Relaxed crystal structures

AgW2S4I (P2/c), relaxed in r2SCAN+rVV10:
{"group": "P2/c", "cell": {"a": 20.247, "b": 6.347, "c": 5.525, "beta": 94.82}, "sites": [["W", "4g", 0.1547, 0.1253, 0.9644], ["W", "4g", 0.1546, 0.6251, 0.9647], ["S", "4g", 0.0774, 0.1247, 0.6076], ["S", "4g", 0.0773, 0.625, 0.6078], ["S", "4g", 0.2319, 0.1246, 0.6545], ["S", "4g", 0.2319, 0.6245, 0.656], ["I", "4g", 0.4019, 0.2501, 0.9507], ["Ag", "2f", 0.5, 0.0156, 0.25], ["Ag", "2f", 0.5, 0.4802, 0.25]]}

AgW2Se2S2I (Pc), relaxed in r2SCAN+rVV10:
{"group": "Pc", "cell": {"a": 20.503, "b": 6.469, "c": 5.619, "beta": 94.73}, "sites": [["W", "2a", 0.1626, 0.1253, 0.966], ["W", "2a", 0.1625, 0.6251, 0.9664], ["S", "2a", 0.0872, 0.1246, 0.6103], ["S", "2a", 0.0872, 0.625, 0.6105], ["S", "2a", 0.2379, 0.1245, 0.6549], ["S", "2a", 0.2379, 0.6244, 0.6565], ["W", "2a", 0.8488, 0.8746, 0.0387], ["W", "2a", 0.8489, 0.3749, 0.0383], ["Se", "2a", 0.9314, 0.8754, 0.3965], ["Se", "2a", 0.9315, 0.375, 0.3964], ["Se", "2a", 0.7663, 0.8754, 0.3476], ["Se", "2a", 0.7663, 0.3756, 0.346], ["I", "2a", 0.4051, 0.2502, 0.9464], ["I", "2a", 0.5945, 0.7502, 0.0523], ["Ag", "2a", 0.4997, 0.0214, 0.2495], ["Ag", "2a", 0.4998, 0.4759, 0.2493]]}

AgHfIrS4 (Imma), relaxed in r2SCAN+rVV10:
{"group": "Imma", "cell": {"a": 7.398, "b": 7.451, "c": 10.069}, "sites": [["Ir", "4a", 0, 0, 0], ["Hf", "4c", 0.25, 0.25, 0.25], ["Ag", "4e", 0, 0.25, 0.6156], ["S", "8h", 0, 0.0166, 0.2393], ["S", "8i", 0.2073, 0.25, -0.0009]]}

AgHfIrS4 (Ima2), relaxed in r2SCAN+rVV10:
{"group": "Ima2", "cell": {"a": 7.398, "b": 9.982, "c": 7.411}, "sites": [["Ag", "4b", 0.25, 0.12, 0], ["Hf", "4b", 0.25, 0.7248, 0.1781], ["Ir", "4a", 0, 0, 0.4729], ["S", "4b", 0.25, 0.0188, 0.684], ["S", "4b", 0.25, 0.513, 0.767], ["S", "8c", 0.0159, 0.7396, 0.9414]]}

AgWS2I (P2/c), relaxed in r2SCAN+rVV10:
{"group": "P2/c", "cell": {"a": 27.071, "b": 6.354, "c": 5.557, "beta": 93.31}, "sites": [["W", "4g", 0.1153, 0.1253, 0.9492], ["W", "4g", 0.1153, 0.6251, 0.9496], ["S", "4g", 0.0578, 0.1247, 0.6004], ["S", "4g", 0.0577, 0.625, 0.6005], ["S", "4g", 0.1729, 0.1246, 0.632], ["S", "4g", 0.1728, 0.6245, 0.6335], ["I", "4g", 0.2996, 0.2499, 0.9115], ["I", "4g", 0.4455, 0.7499, 0.9889], ["Ag", "4g", 0.3726, 0.0161, 0.2008], ["Ag", "4g", 0.3726, 0.4821, 0.1992]]}

Ag4W9S18I4 (C2), relaxed in r2SCAN+rVV10:
{"group": "C2", "cell": {"a": 9.48, "b": 5.456, "c": 30.781, "beta": 90.48}, "sites": [["Ag", "4c", 0.1694, 0, 0.4527], ["Ag", "4c", 0.241, 0.0004, 0.6378], ["W", "2a", 0, 0.8829, 0], ["W", "4c", 0.0056, 0.2159, 0.2035], ["W", "4c", 0.1613, 0.7159, 0.7966], ["W", "4c", 0.1667, 0.3829, 0], ["W", "4c", 0.1722, 0.7164, 0.2035], ["S", "4c", 0.0014, 0.2164, 0.0509], ["S", "4c", 0.004, 0.8825, 0.1525], ["S", "4c", 0.006, 0.8819, 0.2543], ["S", "4c", 0.1592, 0.382, 0.7457], ["S", "4c", 0.1624, 0.3823, 0.8475], ["S", "4c", 0.1653, 0.7164, 0.9491], ["S", "4c", 0.168, 0.7164, 0.0509], ["S", "4c", 0.1708, 0.3829, 0.1525], ["S", "4c", 0.1739, 0.3838, 0.2546], ["I", "4c", 0.1604, 0.9992, 0.5461], ["I", "4c", 0.1663, 0.9998, 0.36]]}
